Relaxed surfaces of ZrPbO4 (P2/c)

Miller indices refer to the conventional cell with roughly a = 5.0 Å, b = 5.9 Å, c = 5.4 Å, beta = 90.5°. A slab's termination, or an adsorbate's site, needn't be the most stable one. Unless it was free, the lattice is the bulk crystal's, which may come from another functional.

A (111) slab (32 O, 8 Pb and 8 Zr atoms), relaxed in r2SCAN:
48
Lattice="7.3191 0 0 3.4049 6.9294 0 0 0 26.9526" pbc="T T F"
O 8.374 6.318 7.869
O 0.819 0.107 7.971
O 5.969 4.269 8.023
O 2.49 3.715 8.53
Pb 6.195 0.861 8.692
Zr 7.797 4.606 8.745
Pb 4.24 5.035 8.922
O 7.687 2.395 8.988
Zr 2.257 1.513 9.11
O 4.379 1.78 9.475
O 5.918 6.512 9.813
O 10.108 6.277 10.176
O 7.709 4.621 10.758
O 4.705 4.248 10.965
O 2.304 2.104 11.071
Zr 4.38 2.342 11.586
O 6.382 1.759 11.677
Pb 6.088 5.821 11.805
O 4.348 0.227 12.115
Zr 9.721 6.503 12.145
Pb 8.002 3.049 12.17
O 4.412 6.729 12.721
O 9.531 4.583 12.846
O 6.594 4.357 13.31
O 4.13 2.573 13.642
O 1.193 2.347 14.106
O 6.312 0.2 14.231
Zr 1.003 0.427 14.808
Pb 2.722 3.88 14.782
O 6.376 6.702 14.837
Pb 4.636 1.108 15.148
O 4.342 5.171 15.275
Zr 6.344 4.587 15.367
O 8.42 4.826 15.881
O 6.019 2.682 15.988
O 3.015 2.308 16.194
O 0.616 0.652 16.777
O 4.806 0.417 17.14
O 6.345 5.149 17.477
Zr 8.467 5.416 17.843
Pb 6.484 1.895 18.031
O 3.037 4.535 17.965
Zr 2.927 2.323 18.208
Pb 4.529 6.068 18.26
O 8.234 3.214 18.423
O 4.755 2.66 18.929
O 9.905 6.822 18.982
O 2.35 0.611 19.083

A (21-2) slab (48 O, 12 Pb and 12 Zr atoms), relaxed in r2SCAN:
72
Lattice="7.3389 0 0 -3.4154 12.3204 0 0 0 25.1545" pbc="T T F"
O 4.281 3.819 7.373
Pb -0.971 4.958 7.548
O -0.752 11.759 7.753
O 7.118 0.073 8.121
O 2.616 0.759 8.129
O 1.513 6.294 8.147
O -0.764 2.77 8.4
Zr 3.044 5.097 8.441
O 4.525 6.418 8.625
Pb 4.481 2.096 8.688
O 1.454 10.067 8.871
Zr 0.72 1.569 9.033
O 2.347 3.015 9.092
O 4.61 9.72 9.419
Pb -0.566 10.273 9.392
Zr 3.029 11.112 9.473
O -0.477 5.31 9.689
O 4.929 0.441 9.963
O -0.551 8.157 9.995
Zr 0.97 6.769 10.075
O 2.553 5.357 10.354
Pb 4.69 7.676 10.364
O 0.541 0.218 10.522
O 4.675 3.364 10.532
O 2.558 7.991 10.854
O 0.501 2.874 11.188
Pb 2.632 3.498 11.336
Zr -1.053 4.356 11.376
O -0.436 10.968 11.402
O 2.468 10.968 11.574
O 4.959 6.011 11.759
O 0.462 5.85 11.935
Zr 4.439 0.138 11.984
O 2.815 1.469 12.034
O 4.858 8.87 12.276
Pb 0.683 0.965 12.488
Pb 2.732 9.192 12.667
O 5.897 1.287 12.878
O 0.6 8.688 13.121
O 2.953 4.306 13.219
Zr -1.024 10.019 13.171
O 5.796 4.146 13.396
O -2.468 11.509 13.58
Zr 4.468 5.801 13.779
Pb 0.783 6.658 13.818
O 0.436 11.509 13.752
O 2.914 7.283 13.966
O 0.858 2.166 14.3
O -1.259 6.793 14.623
O 2.874 9.939 14.632
Pb 6.065 2.481 14.79
O 0.862 4.799 14.801
Zr 2.445 3.388 15.079
O 3.967 2 15.16
O -1.514 9.716 15.191
O 3.892 4.847 15.465
O 6.144 0.437 15.736
Zr -3.029 11.365 15.681
Pb 0.566 12.204 15.763
O 1.069 7.141 16.062
Zr 2.695 8.587 16.121
O 1.961 0.089 16.283
O 6.23 3.739 16.529
Pb -1.065 8.06 16.467
Zr 0.371 5.06 16.714
O 4.179 7.387 16.754
O 1.902 3.863 17.008
O 0.8 9.398 17.025
O 3.636 10.084 17.033
O 0.752 10.718 17.401
Pb 4.387 5.198 17.607
O -0.866 6.338 17.782

A (10-2) slab (40 O, 10 Pb and 10 Zr atoms), relaxed in r2SCAN with the first 24 atoms held:
60
Lattice="5.8836 0 0 0 11.3571 0 0 0 26.6403" pbc="T T F"
Pb 3.995 4.11 11.206
Pb 1.889 9.789 11.206
O 5.296 0.481 12.063
O 0.587 6.16 12.063
O 2.304 0.302 12.218
O 3.579 5.98 12.218
Zr 1.033 1.906 12.385
Zr 4.851 7.585 12.385
O 2.304 3.511 12.552
O 3.579 9.19 12.552
O 5.296 3.331 12.707
O 0.587 9.01 12.707
Pb 1.889 5.381 13.565
Pb 3.995 11.059 13.565
O 0.587 1.752 14.422
O 5.296 7.431 14.422
O 3.579 1.572 14.577
O 2.304 7.251 14.577
Zr 4.851 3.177 14.744
Zr 1.033 8.856 14.744
O 3.579 4.782 14.911
O 2.304 10.46 14.911
O 0.587 4.602 15.066
O 5.296 10.28 15.066
O 4.34 4.898 7.18
O 1.543 10.576 7.18
O 2.656 2.07 7.486
O 3.228 7.749 7.486
Pb 4.419 3.065 7.981
Pb 1.464 8.743 7.981
O 5.493 1.252 8.113
O 0.39 6.93 8.113
Zr 1.673 0.784 8.531
Zr 4.21 6.463 8.531
O 2.78 5.301 9.634
O 3.103 10.98 9.634
O 5.482 4.719 9.699
O 0.402 10.397 9.699
O 3.853 2.391 10.01
O 2.031 8.069 10.01
Zr 4.888 0.499 10.073
Zr 0.996 6.177 10.073
O 0.878 1.676 10.345
O 5.006 7.354 10.345
Pb 1.892 0.968 15.978
Pb 3.992 6.647 15.978
O 5.325 3.037 16.714
O 0.559 8.715 16.714
Zr 1.074 4.406 17.022
Zr 4.809 10.084 17.022
O 2.292 2.772 17.173
O 3.591 8.451 17.173
O 3.405 0.207 17.345
O 2.479 5.885 17.345
O 0.204 0.499 17.477
O 5.68 6.178 17.477
Pb 4.17 2.097 18.359
Pb 1.713 7.776 18.359
O 5.696 5.137 18.494
O 0.187 10.816 18.494

A (021) slab (32 O, 8 Pb and 8 Zr atoms), relaxed in r2SCAN:
48
Lattice="4.9993 0 0 0.0289 12.2271 0 0 0 24.6546" pbc="T T F"
O 1.757 11.167 7.344
O 1.099 2.164 7.532
O 0.707 5.08 7.531
O 1.467 8.118 7.581
Pb 2.372 0.682 8.226
Zr 0.196 6.802 8.327
Zr 0.154 3.509 8.623
Pb 2.453 9.623 8.637
O 3.63 2.115 9.21
O 3.825 5.238 9.153
O 3.748 11.337 9.212
O 3.917 8.2 9.322
O 1.332 0.678 10.144
O 1.084 6.847 10.131
O 1.35 3.686 10.222
O 1.101 9.831 10.306
Pb 2.59 5.419 10.796
Zr 4.987 11.523 10.801
Pb 2.538 2.094 11.242
Zr 4.97 8.275 11.26
O 3.717 3.8 11.832
O 3.882 9.941 11.78
O 3.909 0.658 11.966
O 3.651 6.874 12.004
O 1.378 5.353 12.65
O 1.119 11.569 12.688
O 1.311 8.427 12.823
O 1.147 2.286 12.875
Zr 0.058 3.952 13.395
Pb 2.49 10.133 13.413
Zr 0.041 0.705 13.854
Pb 2.439 6.808 13.859
O 3.928 2.396 14.349
O 3.678 8.541 14.432
O 3.944 5.38 14.524
O 3.697 11.549 14.511
O 1.112 4.027 15.333
O 1.28 0.89 15.443
O 1.399 10.112 15.445
O 1.204 6.989 15.502
Pb 2.575 2.604 16.018
Zr 4.874 8.718 16.032
Zr 4.833 5.425 16.328
Pb 2.656 11.545 16.428
O 3.561 4.109 17.074
O 4.321 7.147 17.123
O 3.929 10.063 17.122
O 3.271 1.06 17.311

A (201) slab (40 O, 10 Pb and 10 Zr atoms), relaxed in r2SCAN:
60
Lattice="5.8836 0 0 0 11.8148 0 0 0 28.3898" pbc="T T F"
O 3.94 2.338 8.015
O 5.758 11.144 8.589
O 4.801 3.021 8.831
Pb 1.913 7.233 8.863
O 2.856 11.256 9.001
Zr 4.431 0.593 9.182
O 3.568 8.206 9.783
O 0.692 8.694 9.936
Zr 1.238 10.689 10.002
O 0.582 0.906 10.423
Pb 4.083 4.626 10.384
O 2.228 5.694 10.603
O 5.356 6.192 10.932
O 3.641 1.154 10.983
Zr 4.879 8.32 11.154
O 5.247 10.361 11.432
Pb 1.768 2.1 11.599
O 2.267 10.42 11.924
O 0.415 3.718 11.958
O 3.353 3.569 12.102
Zr 1.064 5.794 12.352
Pb 4.022 11.578 12.615
O 0.639 7.751 12.655
O 3.643 7.936 12.919
O 2.341 1.089 13.354
O 5.335 1.265 13.427
Zr 4.873 3.345 13.558
Pb 1.888 9.186 13.65
O 5.305 5.349 13.752
O 2.264 5.53 13.969
O 3.619 10.491 14.421
O 0.579 10.673 14.637
Pb 3.995 6.835 14.74
Zr 1.011 0.861 14.832
O 0.549 2.941 14.963
O 3.542 3.117 15.036
O 2.24 8.085 15.471
O 5.244 8.27 15.735
Pb 1.862 4.443 15.775
Zr 4.819 10.228 16.038
O 2.53 0.637 16.287
O 5.469 0.488 16.432
O 3.617 5.601 16.465
Pb 4.115 2.107 16.791
O 0.636 5.66 16.958
Zr 1.005 7.701 17.236
O 2.242 3.052 17.407
O 0.527 9.829 17.457
O 3.655 10.327 17.787
O 5.301 3.301 17.967
Pb 1.8 11.395 18.005
Zr 4.646 5.332 18.388
O 5.192 7.327 18.454
O 2.315 7.815 18.607
Zr 1.453 3.614 19.208
O 3.028 4.765 19.389
Pb 3.97 8.788 19.527
O 1.083 1.186 19.559
O 0.125 4.877 19.801
O 1.943 1.868 20.375

A (201) slab (64 O, 16 Pb and 16 Zr atoms), relaxed in r2SCAN:
96
Lattice="5.8836 0 0 0 11.8148 0 0 0 35.1929" pbc="T T F"
O 3.901 2.436 8.021
O 5.7 11.201 8.547
O 4.794 3.058 8.862
Pb 1.933 7.176 8.89
O 2.813 11.331 8.942
Zr 4.386 0.672 9.141
O 3.614 8.17 9.733
O 0.723 8.712 9.897
Zr 1.198 10.736 9.928
O 0.525 0.93 10.411
Pb 4.139 4.558 10.513
O 2.282 5.667 10.672
O 3.579 1.216 10.947
O 5.404 6.177 10.939
Zr 4.92 8.309 11.101
O 5.255 10.355 11.413
Pb 1.681 2.082 11.664
O 2.277 10.483 11.822
O 0.347 3.733 11.989
O 3.304 3.56 12.224
Zr 1.098 5.757 12.38
Pb 4.034 11.631 12.544
O 0.657 7.731 12.643
O 3.635 7.917 12.839
O 5.367 1.327 13.338
O 2.363 1.102 13.392
Pb 1.917 9.224 13.51
Zr 4.812 3.322 13.688
O 5.289 5.335 13.77
O 2.271 5.502 14.044
O 3.624 10.476 14.313
O 0.596 10.66 14.504
Pb 4.008 6.83 14.658
Zr 0.971 0.853 14.855
O 0.596 2.956 14.986
O 3.578 3.098 15.256
O 2.298 8.114 15.373
O 5.32 8.219 15.631
Pb 1.881 4.419 15.883
Zr 4.867 10.217 15.897
O 5.245 0.477 16.191
O 2.298 0.65 16.383
O 3.58 5.733 16.522
O 0.566 5.828 16.76
Pb 3.966 1.967 17.049
Zr 1.089 7.825 17.012
O 0.604 9.848 17.312
O 3.582 9.969 17.494
O 2.302 3.3 17.699
O 5.28 3.421 17.881
Pb 1.917 11.301 18.144
Zr 4.794 5.444 18.181
O 5.318 7.44 18.433
O 2.304 7.535 18.671
O 3.585 0.804 18.81
O 0.639 0.977 19.001
Zr 1.016 3.051 19.295
Pb 4.003 8.849 19.31
O 0.564 5.05 19.562
O 3.585 5.154 19.819
O 2.305 10.171 19.937
O 5.288 10.312 20.207
Zr 4.912 0.601 20.338
Pb 1.875 6.438 20.535
O 5.287 2.608 20.689
O 2.26 2.793 20.88
O 3.612 7.766 21.149
O 0.595 7.934 21.423
Zr 1.071 9.946 21.505
Pb 3.966 4.045 21.683
O 3.521 0.352 21.801
O 0.517 0.127 21.855
O 2.248 5.352 22.354
O 5.227 5.537 22.55
Pb 1.85 1.638 22.649
Zr 4.786 7.511 22.813
O 2.579 9.709 22.969
O 5.536 9.535 23.204
O 3.607 2.786 23.371
Pb 4.202 11.186 23.529
O 0.628 2.914 23.779
Zr 0.964 4.96 24.092
O 2.305 0.238 24.246
O 0.48 7.092 24.253
O 3.601 7.602 24.52
Pb 1.745 8.711 24.68
O 5.359 0.523 24.782
Zr 4.685 2.532 25.265
O 5.16 4.557 25.296
O 2.27 5.098 25.46
Zr 1.498 0.782 26.052
O 3.07 1.938 26.251
Pb 3.95 6.093 26.302
O 1.09 10.21 26.331
O 0.183 2.067 26.646
O 1.982 10.833 27.172

A (012) slab (40 O, 10 Pb and 10 Zr atoms), relaxed in r2SCAN:
60
Lattice="4.9993 0 0 0.0145 12.93 0 0 0 29.8429" pbc="T T F"
O 4.567 3.859 7.895
O 3.369 4.142 8.716
O 0.78 7.043 9.215
Zr 0.053 5.189 9.32
O 3.846 9.245 9.354
Pb 2.497 10.63 9.845
O 1.191 12.157 9.939
Pb 2.578 2.334 10.206
O 1.329 4.223 10.512
O 3.807 6.215 10.647
Zr 4.941 8.034 10.695
O 1.354 9.498 11.249
O 3.669 11.204 11.525
O 0.856 1.496 11.706
Zr 0.208 12.504 11.812
O 3.63 3.44 11.894
Pb 2.477 5.31 12.019
O 1.052 6.899 12.264
O 3.893 8.326 12.556
O 3.881 0.699 13.065
Pb 2.565 9.855 13.068
Zr 4.934 2.586 13.197
O 1.392 11.766 13.166
O 1.274 4.137 13.489
O 3.627 5.684 13.817
Zr 4.994 7.199 14.025
O 1.13 9.046 14.385
O 3.727 10.992 14.464
Pb 2.581 0.011 14.585
O 1.134 1.558 14.806
O 3.895 2.884 15.037
Pb 2.448 4.432 15.258
O 1.316 6.381 15.378
O 3.913 8.326 15.458
Zr 0.049 10.174 15.818
O 1.416 11.689 16.026
O 3.754 0.306 16.354
Zr 0.094 1.856 16.646
O 3.651 5.607 16.677
O 1.147 3.744 16.778
Pb 2.477 7.518 16.775
O 1.15 9.047 17.287
O 3.991 10.473 17.579
Pb 2.565 12.062 17.824
O 1.398 1.002 17.949
Zr 4.835 4.869 18.031
O 4.172 2.946 18.137
O 1.374 6.168 18.318
O 3.689 7.875 18.594
Zr 0.102 9.339 19.148
O 1.235 11.157 19.196
O 3.699 0.219 19.331
Pb 2.451 2.109 19.637
O 3.852 5.216 19.904
Pb 2.545 6.743 19.997
O 1.197 8.128 20.489
Zr 4.99 12.184 20.523
O 4.262 10.33 20.628
O 1.659 0.3 21.127
O 0.462 0.584 21.948

A (012) slab (64 O, 16 Pb and 16 Zr atoms), relaxed in r2SCAN:
96
Lattice="4.9993 0 0 0.0145 12.93 0 0 0 37.1587" pbc="T T F"
O 4.546 3.861 7.924
O 3.338 4.171 8.72
O 0.773 7.028 9.252
Zr 0.033 5.183 9.36
O 3.842 9.227 9.367
Pb 2.491 10.618 9.831
O 1.181 12.14 9.922
Pb 2.579 2.351 10.182
O 1.307 4.218 10.555
O 3.79 6.219 10.679
Zr 4.93 8.027 10.727
O 1.352 9.492 11.246
O 3.661 11.204 11.509
O 0.857 1.494 11.669
Zr 0.198 12.504 11.796
O 3.642 3.463 11.86
Pb 2.468 5.314 12.056
O 1.049 6.902 12.306
O 3.896 8.321 12.59
O 3.875 0.716 13.027
Pb 2.56 9.849 13.049
Zr 4.963 2.615 13.142
O 1.376 11.76 13.158
O 1.309 4.14 13.545
O 3.652 5.695 13.841
Zr 0.015 7.207 14.09
O 1.116 9.068 14.37
O 3.715 11.002 14.435
Pb 2.583 0.007 14.553
O 1.104 1.523 14.736
O 3.882 2.883 14.961
Pb 2.519 4.494 15.317
O 1.339 6.418 15.458
O 3.909 8.331 15.503
Zr 0.046 10.189 15.777
O 1.397 11.718 16.035
O 3.725 0.306 16.336
Zr 0.045 1.872 16.508
O 1.12 3.728 16.727
O 3.673 5.604 16.784
Pb 2.525 7.515 16.911
O 1.134 9.1 17.285
O 3.932 10.489 17.508
Pb 2.527 12.067 17.841
O 1.376 1.074 17.864
O 3.932 2.961 17.915
Zr 0.026 4.844 18.121
O 1.361 6.369 18.446
O 3.697 7.871 18.712
Zr 0.032 9.396 19.038
O 1.126 11.279 19.244
O 3.666 0.235 19.295
Pb 2.53 2.172 19.318
O 1.126 3.75 19.651
O 3.924 5.14 19.874
Pb 2.532 6.725 20.248
O 1.384 8.635 20.375
O 3.937 10.512 20.432
Zr 5.012 12.367 20.65
O 1.318 1.003 20.823
O 3.66 2.522 21.124
Zr 0.012 4.05 21.382
O 1.149 5.909 21.655
O 3.719 7.821 21.701
Pb 2.538 9.745 21.841
O 1.175 11.357 22.198
O 3.954 12.717 22.422
Pb 2.46 1.303 22.605
O 1.342 3.237 22.724
O 3.941 5.172 22.789
Zr 0.043 7.033 23.069
O 1.405 8.545 23.318
O 3.749 10.099 23.614
O 3.681 2.48 24.001
Zr 0.094 11.624 24.017
O 1.168 0.594 24.131
Pb 2.497 4.39 24.11
O 1.161 5.918 24.569
O 4.008 7.337 24.852
Pb 2.589 8.925 25.103
O 1.415 10.777 25.299
Zr 4.859 1.735 25.362
O 4.2 12.746 25.49
O 1.396 3.035 25.649
O 3.706 4.747 25.912
Zr 0.127 6.213 26.432
O 1.267 8.02 26.48
O 3.75 10.021 26.604
Pb 2.478 11.888 26.977
O 3.876 2.1 27.237
Pb 2.566 3.621 27.328
O 1.215 5.013 27.792
Zr 0.025 9.056 27.799
O 4.284 7.212 27.907
O 1.719 10.069 28.439
O 0.511 10.379 29.235

A (102) slab (80 O, 20 Pb and 20 Zr atoms), relaxed in r2SCAN:
120
Lattice="11.3316 0 0 0 11.7671 0 0 0 26.822" pbc="T T F"
Pb 3.045 7.579 7.042
O 0.867 0.958 7.126
O 0.229 2.183 7.143
Pb 8.804 3.949 7.151
O 0.92 7.175 7.335
O 6.696 4.607 7.367
O 7.043 9.846 7.421
O 8.257 2.036 7.847
O 2.887 9.556 7.754
O 6.892 8.568 8.01
Zr 0.177 1.346 9.037
Zr 5.864 4.64 9.044
Zr 0.155 7.153 9.057
Zr 5.922 10.295 9.069
O 3.997 5.712 9.323
O 9.681 6.094 9.387
O 4.202 11.457 9.518
O 9.859 0.27 9.614
O 10.244 8.843 9.64
O 4.511 3.005 9.663
O 10.258 3.017 9.672
O 6.512 0.531 9.817
O 0.857 5.26 9.809
Pb 8.271 7.769 9.82
O 4.686 8.764 9.792
Pb 2.661 9.984 9.754
Pb 8.302 1.729 9.873
O 6.49 6.453 9.898
O 0.9 11.221 9.909
O 1.646 2.286 10.06
O 7.232 3.675 10.137
Pb 2.699 4.219 10.107
O 1.603 8.048 10.098
O 7.354 9.754 10.307
Zr 4.844 1.239 10.78
Zr 10.46 4.614 10.882
Zr 10.501 10.512 10.88
Zr 4.842 7.138 10.965
O 3.134 6.422 11.927
O 2.906 9.512 11.888
O 3.214 0.648 11.95
O 8.571 2.171 11.976
O 8.845 5.212 11.991
O 8.559 8.094 11.975
O 2.904 3.598 12.089
O 11.114 6.464 12.1
O 8.962 11.109 12.136
O 5.412 5.285 12.178
O 11.165 0.55 12.304
Pb 1.502 1.827 12.281
Pb 7.137 4.005 12.261
Pb 1.508 7.734 12.253
O 5.501 11.24 12.251
O 5.725 2.294 12.35
O 0.095 3.556 12.356
O 5.776 8.207 12.402
O 0.072 9.409 12.384
Pb 7.211 9.971 12.408
Zr 9.434 6.854 13.333
Zr 3.72 10.782 13.251
Zr 9.439 1.03 13.489
Zr 3.724 4.897 13.466
O 1.812 2.336 14.337
O 7.416 3.481 14.298
O 1.763 8.226 14.31
Pb 5.968 1.82 14.439
O 1.975 5.35 14.45
O 7.665 6.394 14.4
O 7.391 9.424 14.446
Pb 0.325 9.934 14.446
O 2.042 11.196 14.423
Pb 0.313 3.975 14.488
Pb 6.025 7.702 14.479
O 7.683 0.546 14.581
O 9.916 5.193 14.606
O 4.267 6.581 14.618
O 4.566 9.464 14.6
O 4.31 0.554 14.693
O 10.305 2.239 14.847
O 4.62 3.659 14.773
O 10.266 8.053 14.769
O 9.936 11.105 14.756
Zr 8.316 4.607 15.809
Zr 2.724 1.287 15.88
Zr 2.697 7.219 15.868
Zr 8.358 10.531 15.987
O 5.711 2.059 16.602
O 0.221 3.962 16.622
O 0.252 9.591 16.563
Pb 4.795 10.083 16.595
O 6.576 5.345 16.704
O 5.823 8.125 16.667
O 1.097 0.531 16.779
Pb 4.849 4.053 16.936
O 1.05 6.573 16.864
Pb 10.519 7.649 16.888
O 2.84 2.978 16.978
O 8.357 2.983 16.997
O 6.56 11.129 16.959
O 3.399 5.669 17.069
O 8.982 6.133 17.104
O 2.991 8.901 17.05
O 8.54 8.859 17.108
Pb 10.603 1.893 17.293
O 3.479 11.554 17.302
O 8.933 0.126 17.412
Zr 7.289 1.361 17.685
Zr 1.703 4.675 17.681
Zr 7.294 7.13 17.683
Zr 1.629 10.541 17.673
O 10.665 7.973 18.899
O 4.805 4.02 18.986
O 0.725 10.629 19.335
O 7.019 1.868 19.492
O 1.267 3.658 19.498
O 6.665 6.364 19.501
O 0.911 4.962 19.612
Pb 10.026 9.858 19.619
O 7.347 7.581 19.692
Pb 6.229 3.652 20.462

A (21-1) slab (40 O, 10 Pb and 10 Zr atoms), relaxed in r2SCAN with the first 24 atoms held:
60
Lattice="7.9585 0 0 0.7316 9.3776 0 0 0 26.0344" pbc="T T F"
Zr 7.034 6.954 11.062
O 7.585 9.064 11.09
O 6.705 4.95 11.376
O 4.181 0.693 11.724
Pb 8.21 3.453 11.811
O 1.141 1.482 11.947
O 3.958 5.9 11.975
Pb 4.848 3.929 12.111
O 0.919 6.689 12.198
O 6.353 2.432 12.546
O 6.204 7.696 12.832
Zr 6.024 0.429 12.86
Zr 2.693 0.928 13.175
O 3.245 3.038 13.202
O 3.096 8.302 13.488
O 0.572 4.045 13.836
Pb 4.601 6.805 13.923
O 5.491 4.834 14.06
O 8.308 9.252 14.087
Pb 1.239 7.281 14.223
O 4.537 0.664 14.31
O 2.744 5.784 14.658
O 1.864 1.671 14.945
Zr 2.415 3.781 14.972
O 7.661 3.483 7.295
O 4.317 3.298 7.536
O 0.936 3.63 7.541
O 5.477 0.834 8.577
Zr 5.862 2.696 8.608
Zr 2.855 3.591 8.84
O 2.997 5.539 8.847
O 2.386 1.428 9.117
O 0.536 6.714 9.726
Pb 4.637 9.349 9.724
O 7.585 2.423 9.832
O 5.472 7.495 9.859
Pb 0.581 0.556 10.11
O 4.56 3.246 10.083
O 2.716 8.383 10.279
Zr 2.31 6.309 10.569
O 1.879 4.194 10.718
Zr 7.086 4.402 15.327
O 7.606 6.456 15.341
O 6.691 2.347 15.826
Pb 0.181 0.782 15.937
O 4.952 7.48 15.885
O 1.843 8.292 16.249
Pb 4.731 1.236 16.331
O 3.927 3.228 16.37
O 0.961 4.054 16.388
O 7.098 9.299 16.948
O 6.304 5.101 17.093
Zr 6.831 7.202 17.257
Zr 3.654 7.742 17.349
O 3.228 0.406 17.483
O 3.058 5.812 17.873
Pb 4.652 4.347 18.291
O 8.313 6.77 18.422
Pb 1.164 4.81 18.506
O 5.265 7.383 18.472
